Relaxed structures from a DFT study of these cases:
- the reaction [C4H9O3P]H* + HfCl4 → [C4H9O3P]HfCl3* + HCl at a full inhibitor layer of butylphosphonic acid (bound by BuPO3H2 + OH* → PC4H10O3* + H2O; 0.7 per nm²) on methylated amorphous SiO2 (a model of SiOCH), with 2.8 Si-CH3 and 1.4 OH per nm²
- the reaction O-H* + HfCl4 → O-HfCl3* + HCl at a full inhibitor layer of butylphosphonic acid (bound by BuPO3H2 + OH* → PC4H10O3* + H2O; 0.7 per nm²) on methylated amorphous SiO2 (a model of SiOCH), with 2.8 Si-CH3 and 1.4 OH per nm²
- HfCl4 adsorbed on a full inhibitor layer of butylphosphonic acid (bound by BuPO3H2 + OH* → PC4H10O3* + H2O; 0.7 per nm²) on methylated amorphous SiO2 (a model of SiOCH), with 2.8 Si-CH3 and 1.4 OH per nm²

They can include metastable forms and reference structures, such as a clean host or a free molecule. Learned potentials proposed many of the starting structures, and made any amorphous part.

A slab (C8Cl4H29HfO58PSi29), relaxed in r2SCAN+rVV10 with the first 34 atoms held:
130
Lattice="12.0481 0 0 -0.1842 12.0409 0 0 0 27.5" pbc="T T F"
H 6.495 8.504 6
H 1.397 2.37 6.221
H 5.891 4.253 6.189
H 11.44 11.547 6.235
O 0.269 11.591 6.618
O 0.771 2.226 6.933
O 8.161 3.645 7.092
H 10.633 4.226 7.212
Si 6.606 3.958 7.436
Si 6.571 8.685 7.449
Si 0.771 0.764 7.654
O 7.192 10.182 7.743
H 2.94 4.14 7.884
Si 9.444 3.98 8.027
O 5.941 2.668 8.148
O 7.549 7.546 8.092
O 5.076 8.57 8.086
O 2.237 0.405 8.21
O 6.488 5.182 8.481
O 9.145 0.083 8.704
O 11.695 0.874 8.784
O 9.067 5.368 8.81
O 3.884 10.753 8.875
O 9.703 2.679 8.951
Si 7.654 6.183 8.968
Si 7.948 10.878 9
Si 3.326 0.06 9.347
Si 10.2 1.178 9.301
Si 4.285 9.267 9.312
O 8.806 9.659 9.647
O 2.968 8.441 9.835
O 6.863 11.426 10.101
O 5.329 9.28 10.562
O 2.308 11.819 10.685
Si 3.015 4.296 9.334
O 3.011 5.89 9.473
O 4.473 1.162 9.661
Si 5.369 2.511 9.671
O 4.383 3.74 9.992
O 1.799 3.605 10.161
O 7.31 6.455 10.52
Si 2.868 7.025 10.582
O 6.534 2.611 10.818
O 10.338 1.089 10.905
Si 9.208 9.464 11.205
O 1.435 6.819 11.309
O 10.696 10.005 11.446
O 11.704 3.288 11.546
O 4.155 7.028 11.578
Si 1.277 3.326 11.671
O 9.026 7.953 11.715
Si 7.098 11.45 11.717
Si 10.465 2.335 11.929
O 9.032 3.14 11.895
Si 4.978 8.403 11.919
Si 7.678 7.082 11.96
Si 2.013 0.287 12.138
O 7.947 0.829 12.068
Si 7.569 2.39 12.052
O 8.187 10.338 12.09
O 1.908 1.92 12.212
O 0.362 11.736 12.401
O 6.419 7.97 12.514
O 1.655 4.585 12.655
O 5.874 11.25 12.748
Si 1.161 6.146 12.759
Si 11.417 10.538 12.787
O 3.972 9.247 12.855
O 7.992 5.963 13.055
O 2.814 11.667 13.234
O 11.686 6.23 13.31
O 10.799 1.792 13.41
O 0.132 9.239 13.358
O 7.062 2.726 13.553
H 9.167 3.884 13.729
O 1.918 7.16 13.8
O 10.337 11.202 13.82
Si 3.364 10.301 13.931
Si 10.302 0.651 14.433
Si 1.117 8.467 14.388
Si 5.977 11.209 14.419
O 9.147 4.254 14.621
Si 8.488 5.755 14.6
H 7.073 9.072 14.669
O 2.206 9.569 14.793
H 8.28 10.34 14.789
O 6.263 0.686 14.947
O 8.807 1.023 14.855
H 3.961 1.769 14.94
Si 7.383 1.851 14.934
Si 11.298 6.413 14.915
O 4.53 10.699 14.946
H 2.544 2.825 14.963
O 9.727 6.764 14.959
H 11.879 4.077 15.084
C 7.261 10.075 15.054
H 6.227 5.492 15.514
O 0.068 7.805 15.499
C 3.218 2.233 15.588
H 1.931 0.514 15.693
O 11.297 0.733 15.74
C 11.9 4.912 15.788
C 7.121 6.056 15.781
H 6.87 7.118 15.774
H 0.874 5.059 16.143
H 7.182 10.036 16.142
H 3.738 2.925 16.257
C 2.444 1.192 16.385
C 7.241 2.752 16.519
H 6.333 3.353 16.559
H 11.284 4.655 16.647
H 0.815 2.547 16.732
H 8.097 3.386 16.728
O -0.1 10.563 16.701
H 7.409 5.804 16.802
H 3.129 0.565 16.965
P 11.346 11.915 17.035
C 1.431 1.856 17.311
H 7.168 1.994 17.303
Cl 9.516 8.836 17.396
Cl 2.274 8.497 17.647
H 9.629 10.824 17.722
O 9.942 11.771 17.705
Hf -0.087 8.694 17.785
C 0.513 0.894 18.071
H 1.959 2.464 18.052
Cl 11.619 6.503 18.607
H 1.076 0.206 18.707
H 11.88 1.445 18.726
Cl -0.147 9.842 19.823

A slab (C8H29O58PSi29), relaxed in r2SCAN+rVV10 with the first 34 atoms held:
125
Lattice="12.0481 0 0 -0.1842 12.0409 0 0 0 25" pbc="T T F"
H 6.495 8.504 6
H 1.397 2.37 6.221
H 5.891 4.253 6.189
H 11.44 11.547 6.235
O 0.269 11.591 6.618
O 0.771 2.226 6.933
O 8.161 3.645 7.092
H 10.633 4.226 7.212
Si 6.606 3.958 7.436
Si 6.571 8.685 7.449
Si 0.771 0.764 7.654
O 7.192 10.182 7.744
H 2.94 4.14 7.884
Si 9.444 3.98 8.027
O 5.941 2.668 8.148
O 7.549 7.546 8.092
O 5.076 8.57 8.086
O 2.237 0.405 8.21
O 6.488 5.182 8.481
O 9.145 0.083 8.704
O 11.695 0.874 8.784
O 9.067 5.368 8.81
O 3.884 10.753 8.875
O 9.703 2.679 8.951
Si 7.654 6.183 8.968
Si 7.948 10.878 9.001
Si 3.326 0.06 9.347
Si 10.2 1.178 9.301
Si 4.285 9.267 9.312
O 8.806 9.659 9.647
O 2.968 8.441 9.835
O 6.863 11.426 10.101
O 5.329 9.28 10.562
O 2.308 11.819 10.685
Si 3.007 4.294 9.334
O 2.988 5.888 9.478
O 4.474 1.165 9.661
Si 5.364 2.517 9.667
O 4.38 3.748 9.989
O 1.801 3.586 10.161
O 7.307 6.462 10.515
Si 2.845 7.026 10.586
O 6.541 2.641 10.8
O 10.312 1.08 10.907
Si 9.21 9.486 11.213
O 1.406 6.8 11.309
O 10.69 10.018 11.486
O 11.73 3.231 11.56
O 4.139 7.027 11.577
Si 1.302 3.295 11.677
O 9.023 7.971 11.718
Si 7.09 11.469 11.714
Si 10.466 2.313 11.943
O 9.047 3.149 11.894
Si 7.681 7.093 11.945
Si 4.976 8.395 11.917
Si 7.572 2.422 12.033
Si 2.013 0.283 12.14
O 7.92 0.856 12.062
O 8.181 10.359 12.095
O 1.985 1.923 12.236
O 0.307 11.847 12.291
O 6.418 7.962 12.515
O 1.653 4.567 12.653
O 5.865 11.272 12.747
Si 1.13 6.114 12.759
Si 11.464 10.611 12.779
O 4.005 9.231 12.884
O 8.008 5.958 13.023
O 0.331 9.362 13.247
O 2.782 11.578 13.207
O 10.756 1.795 13.444
O 11.664 6.151 13.361
O 7.047 2.784 13.527
H 9.225 3.908 13.758
O 1.903 7.127 13.778
O 10.368 11.215 13.851
Si 3.362 10.265 13.963
Si 1.155 8.483 14.331
Si 5.945 11.268 14.412
Si 10.241 0.657 14.465
O 9.175 4.303 14.639
Si 8.486 5.787 14.57
H 7.031 9.145 14.731
H 8.262 10.394 14.725
O 8.71 1 14.787
H 2.781 3.556 14.766
O 6.169 0.759 14.921
Si 7.331 1.882 14.892
Si 11.268 6.546 14.93
O 2.335 9.411 14.888
H 4.442 3.025 14.973
O 9.674 6.851 14.956
O 4.525 10.723 14.962
C 7.258 10.159 15.063
O 0.875 11.67 15.143
H 6.21 5.452 15.402
O 0.014 7.943 15.363
H 2.912 1.16 15.525
C 3.512 3.224 15.508
C 7.069 6.053 15.707
H 6.772 7.103 15.671
H 11.384 4.272 15.834
O 10.998 0.775 15.92
H 0.853 5.161 16.09
C 11.811 5.238 16.099
C 3.016 1.982 16.236
H 0.978 2.662 16.198
H 3.685 4.056 16.198
H 7.233 10.175 16.156
P 0.072 12 16.329
C 7.241 2.775 16.49
H 6.347 3.396 16.554
H 11.611 9.917 16.624
H 8.118 3.386 16.683
H 7.316 5.813 16.742
C 1.677 2.235 16.924
H 3.754 1.657 16.978
H 11.506 5.483 17.12
O 11.591 10.738 17.14
H 7.166 2.01 17.267
C 1.045 0.985 17.558
H 1.801 2.995 17.702
H 1.798 0.37 18.059
H 0.287 1.246 18.301

A slab (C8Cl4H29HfO58PSi29), relaxed in r2SCAN+rVV10 with the first 34 atoms held:
130
Lattice="12.0481 0 0 -0.1842 12.0409 0 0 0 27.5" pbc="T T F"
H 6.495 8.504 6
H 1.397 2.37 6.221
H 5.891 4.253 6.189
H 11.44 11.547 6.235
O 0.269 11.591 6.618
O 0.771 2.226 6.933
O 8.161 3.645 7.092
H 10.633 4.226 7.212
Si 6.606 3.958 7.436
Si 6.571 8.685 7.449
Si 0.771 0.764 7.654
O 7.192 10.182 7.743
H 2.94 4.14 7.884
Si 9.444 3.98 8.027
O 5.941 2.668 8.148
O 7.549 7.546 8.092
O 5.076 8.57 8.086
O 2.237 0.405 8.21
O 6.488 5.182 8.481
O 9.145 0.083 8.704
O 11.695 0.874 8.784
O 9.067 5.368 8.81
O 3.884 10.753 8.875
O 9.703 2.679 8.951
Si 7.654 6.183 8.968
Si 7.948 10.878 9
Si 3.326 0.06 9.347
Si 10.2 1.178 9.301
Si 4.285 9.267 9.312
O 8.806 9.659 9.647
O 2.968 8.441 9.835
O 6.863 11.426 10.101
O 5.329 9.28 10.562
O 2.308 11.819 10.685
Si 3.016 4.291 9.317
O 3.061 5.889 9.428
O 4.483 1.156 9.659
Si 5.359 2.515 9.661
O 4.37 3.734 9.996
O 1.787 3.589 10.105
O 7.333 6.377 10.548
Si 2.879 7.01 10.542
O 6.535 2.667 10.784
O 10.344 1.101 10.906
O 1.421 6.757 11.209
Si 9.195 9.481 11.204
O 10.678 10.002 11.477
Si 1.339 3.289 11.637
O 11.764 3.27 11.569
O 4.148 7.026 11.564
O 9.022 7.953 11.649
O 9.063 3.194 11.742
Si 7.089 11.488 11.731
Si 10.471 2.375 11.909
Si 4.995 8.381 11.924
O 7.904 0.892 12.045
Si 7.621 2.473 11.966
Si 7.714 7.05 11.963
Si 1.986 0.273 12.132
O 8.178 10.364 12.097
O 1.988 1.902 12.166
O 0.302 11.785 12.311
O 6.438 7.928 12.5
O 1.818 4.549 12.573
Si 1.228 6.068 12.662
Si 11.416 10.582 12.787
O 5.905 11.29 12.828
O 4.055 9.196 12.954
O 8.13 6.053 13.17
O 2.73 11.512 13.168
O 11.774 5.974 13.264
O 10.689 1.857 13.418
O 0.156 9.293 13.372
O 7.147 2.894 13.478
O 1.949 7.161 13.647
O 10.371 11.247 13.853
H 5.897 4.265 14.046
H 10.065 8.389 14.05
Si 3.323 10.244 13.952
H 8.414 8.977 14.103
Si 1.08 8.372 14.335
Si 10.236 0.691 14.43
Cl 4.877 4.929 14.523
Si 5.841 11.422 14.492
C 9.127 8.331 14.6
O 8.677 0.939 14.725
Si 8.649 6.565 14.653
Si 7.387 1.94 14.825
O 6.097 0.962 14.869
Si 11.575 6.046 14.91
O 2.185 9.462 14.856
O 1.358 1.049 14.958
O 4.395 10.861 14.969
O 9.994 5.782 15.156
O 0.076 7.567 15.342
H 8.068 10.627 15.326
H 0.255 3.767 15.415
H 6.794 9.395 15.434
C 7.016 10.459 15.514
H 9.317 8.713 15.605
H 1.573 4.913 15.672
O 7.469 6.215 15.715
C 0.498 4.763 15.793
O 11.018 0.861 15.863
H 1.177 10.671 16.016
P 0.53 0.625 16.098
H 8.375 3.699 16.208
C 7.581 2.96 16.323
Cl 4.316 7.837 16.25
O 0.395 11.102 16.4
H 6.796 10.752 16.546
H 6.653 3.463 16.585
H 0.276 4.798 16.862
Hf 5.997 6.401 16.927
H 2.726 2.36 17.024
H 2.965 11.967 16.956
H 7.839 2.305 17.159
H 5.094 1.401 17.39
C 0.869 1.467 17.644
H 0.315 2.408 17.618
C 2.367 1.728 17.841
C 3.217 0.464 17.907
C 4.683 0.77 18.18
Cl 5.046 4.642 18.152
H 5.089 11.894 18.222
H 0.453 0.865 18.457
Cl 7.03 7.649 18.588
H 2.637 11.835 18.678
H 2.496 2.302 18.764
H 4.809 1.297 19.129

A slab (C8Cl3H28HfO58PSi29), relaxed in r2SCAN+rVV10 with the first 34 atoms held:
128
Lattice="12.0481 0 0 -0.1842 12.0409 0 0 0 27.5" pbc="T T F"
H 6.495 8.504 6
H 1.397 2.37 6.221
H 5.891 4.253 6.189
H 11.44 11.547 6.235
O 0.269 11.591 6.618
O 0.771 2.226 6.933
O 8.161 3.645 7.092
H 10.633 4.226 7.212
Si 6.606 3.958 7.436
Si 6.571 8.685 7.449
Si 0.771 0.764 7.654
O 7.192 10.182 7.743
H 2.94 4.14 7.884
Si 9.444 3.98 8.027
O 5.941 2.668 8.148
O 7.549 7.546 8.092
O 5.076 8.57 8.086
O 2.237 0.405 8.21
O 6.488 5.182 8.481
O 9.145 0.083 8.704
O 11.695 0.874 8.784
O 9.067 5.368 8.81
O 3.884 10.753 8.875
O 9.703 2.679 8.951
Si 7.654 6.183 8.968
Si 7.948 10.878 9
Si 3.326 0.06 9.347
Si 10.2 1.178 9.301
Si 4.285 9.267 9.312
O 8.806 9.659 9.647
O 2.968 8.441 9.835
O 6.863 11.426 10.101
O 5.329 9.28 10.562
O 2.308 11.819 10.685
Si 3.021 4.292 9.319
O 3.058 5.891 9.436
O 4.481 1.156 9.659
Si 5.362 2.513 9.662
O 4.376 3.735 9.994
O 1.794 3.595 10.114
O 7.329 6.381 10.545
Si 2.874 7.012 10.548
O 6.543 2.653 10.774
O 10.354 1.1 10.905
O 1.418 6.762 11.223
Si 9.196 9.486 11.204
O 10.678 10.005 11.492
Si 1.342 3.292 11.644
O 11.769 3.272 11.569
O 4.142 7.032 11.574
O 9.023 7.957 11.643
O 9.069 3.202 11.713
Si 7.095 11.498 11.73
Si 10.47 2.382 11.9
Si 4.995 8.384 11.924
O 7.926 0.893 12.036
Si 7.629 2.478 11.961
Si 7.715 7.054 11.955
Si 1.986 0.276 12.133
O 8.173 10.362 12.097
O 1.995 1.904 12.169
O 0.298 11.799 12.32
O 6.436 7.924 12.504
O 1.806 4.554 12.587
Si 1.218 6.074 12.676
Si 11.406 10.602 12.8
O 5.91 11.306 12.827
O 4.066 9.199 12.965
O 8.144 6.066 13.163
O 2.718 11.506 13.177
O 11.761 5.986 13.282
O 10.676 1.875 13.416
O 0.155 9.326 13.406
O 7.176 2.9 13.46
O 1.936 7.171 13.66
O 10.352 11.271 13.855
H 10.049 8.422 14.045
Si 3.331 10.246 13.96
H 8.397 9.013 14.09
Si 10.215 0.717 14.433
Si 1.078 8.385 14.353
Si 5.844 11.451 14.489
Si 8.632 6.601 14.64
C 9.107 8.366 14.591
O 8.667 0.985 14.76
Si 7.362 1.984 14.809
O 6.083 0.989 14.865
Si 11.552 6.068 14.925
O 2.206 9.454 14.877
O 1.36 1.118 14.97
Cl 4.428 4.539 15.043
O 4.404 10.871 14.971
O 9.964 5.827 15.181
H 8.082 10.678 15.31
H 0.194 3.781 15.434
O 0.068 7.584 15.358
H 6.811 9.45 15.499
C 7.034 10.515 15.523
H 9.294 8.748 15.595
H 1.529 4.906 15.687
O 7.406 6.276 15.676
C 0.452 4.773 15.814
O 11.015 0.873 15.86
H 1.204 10.726 15.981
P 0.53 0.674 16.1
H 8.231 3.822 16.199
C 7.524 3.001 16.325
Hf 5.679 5.947 16.397
O 0.444 11.155 16.412
Cl 4.558 7.962 16.492
H 6.835 10.861 16.544
H 6.556 3.385 16.65
H 0.232 4.81 16.883
H 3.179 0.131 16.977
H 2.602 2.547 17.014
H 7.884 2.37 17.141
H 5.009 1.755 17.281
H 0.197 2.423 17.638
C 0.821 1.526 17.652
C 2.295 1.898 17.84
C 3.238 0.702 17.909
C 4.681 1.136 18.117
H 5.351 0.276 18.176
H 0.457 0.888 18.463
Cl 5.788 5.213 18.603
H 2.921 0.029 18.714
H 2.388 2.486 18.759
H 4.795 1.717 19.036

A slab (C8Cl3H28HfO58PSi29), relaxed in r2SCAN+rVV10 with the first 34 atoms held:
128
Lattice="12.0481 0 0 -0.1842 12.0409 0 0 0 27.5" pbc="T T F"
H 6.495 8.504 6
H 1.397 2.37 6.221
H 5.891 4.253 6.189
H 11.44 11.547 6.235
O 0.269 11.591 6.618
O 0.771 2.226 6.933
O 8.161 3.645 7.092
H 10.633 4.226 7.212
Si 6.606 3.958 7.436
Si 6.571 8.685 7.449
Si 0.771 0.764 7.654
O 7.192 10.182 7.743
H 2.94 4.14 7.884
Si 9.444 3.98 8.027
O 5.941 2.668 8.148
O 7.549 7.546 8.092
O 5.076 8.57 8.086
O 2.237 0.405 8.21
O 6.488 5.182 8.481
O 9.145 0.083 8.704
O 11.695 0.874 8.784
O 9.067 5.368 8.81
O 3.884 10.753 8.875
O 9.703 2.679 8.951
Si 7.654 6.183 8.968
Si 7.948 10.878 9
Si 3.326 0.06 9.347
Si 10.2 1.178 9.301
Si 4.285 9.267 9.312
O 8.806 9.659 9.647
O 2.968 8.441 9.835
O 6.863 11.426 10.101
O 5.329 9.28 10.562
O 2.308 11.819 10.685
Si 3.013 4.299 9.335
O 3.01 5.894 9.479
O 4.474 1.163 9.663
Si 5.37 2.514 9.673
O 4.381 3.742 9.99
O 1.798 3.614 10.168
O 7.3 6.473 10.513
Si 2.866 7.028 10.589
O 6.534 2.632 10.821
O 10.328 1.078 10.903
Si 9.22 9.466 11.199
O 1.437 6.812 11.326
O 10.718 9.988 11.417
O 11.718 3.257 11.56
O 4.154 7.036 11.586
Si 1.288 3.32 11.68
O 9.023 7.958 11.72
Si 7.105 11.451 11.717
Si 10.469 2.313 11.94
O 9.046 3.137 11.891
Si 4.976 8.413 11.924
Si 7.667 7.096 11.952
Si 2.019 0.296 12.136
O 7.924 0.84 12.061
Si 7.575 2.405 12.052
O 8.219 10.36 12.083
O 1.955 1.929 12.217
O 0.34 11.799 12.346
O 6.418 7.99 12.52
O 1.655 4.578 12.671
Si 11.451 10.56 12.734
Si 1.163 6.134 12.775
O 5.897 11.214 12.762
O 3.962 9.251 12.861
O 7.962 5.953 13.028
O 0.279 9.299 13.238
O 11.692 6.219 13.343
O 2.778 11.644 13.254
O 10.788 1.762 13.416
O 7.092 2.747 13.562
H 9.207 3.901 13.725
O 1.926 7.152 13.811
O 10.372 11.161 13.799
Si 3.375 10.301 13.954
Si 1.154 8.497 14.331
Si 10.306 0.605 14.439
Si 6 11.211 14.435
O 9.219 4.313 14.599
Si 8.486 5.777 14.563
H 8.276 10.245 14.617
O 8.788 0.957 14.802
O 6.241 0.704 14.922
Si 7.401 1.83 14.922
Si 11.256 6.514 14.915
O 9.68 6.857 14.885
O 2.253 9.539 14.857
H 7.005 9.078 14.959
O 4.551 10.695 14.956
H 3.925 1.761 15.061
H 2.52 2.832 15.058
C 7.311 10.116 15.101
O 0.016 7.946 15.41
H 11.617 4.194 15.508
H 6.272 5.36 15.509
H 1.864 0.518 15.744
O 11.278 0.696 15.739
C 3.17 2.225 15.694
H 6.766 7.041 15.722
C 7.115 6.007 15.756
C 11.854 5.147 15.982
H 0.888 5.222 16.113
H 7.44 10.297 16.171
H 3.679 2.903 16.385
C 2.36 1.185 16.457
C 7.328 2.712 16.521
H 6.385 3.245 16.647
H 8.154 3.402 16.667
O 0.028 10.608 16.676
H 0.717 2.528 16.752
H 7.427 5.803 16.78
H 11.397 5.163 16.972
H 3.023 0.55 17.055
P 11.21 11.881 17.082
H 7.381 1.941 17.294
C 1.321 1.846 17.355
Hf 0.04 8.878 17.632
O 9.908 11.487 17.639
Cl 2.062 7.686 17.666
Cl 10.135 7.635 17.935
C 0.388 0.891 18.105
H 1.835 2.466 18.097
H 11.74 1.453 18.734
H 0.943 0.231 18.775
Cl 0.229 9.725 19.787
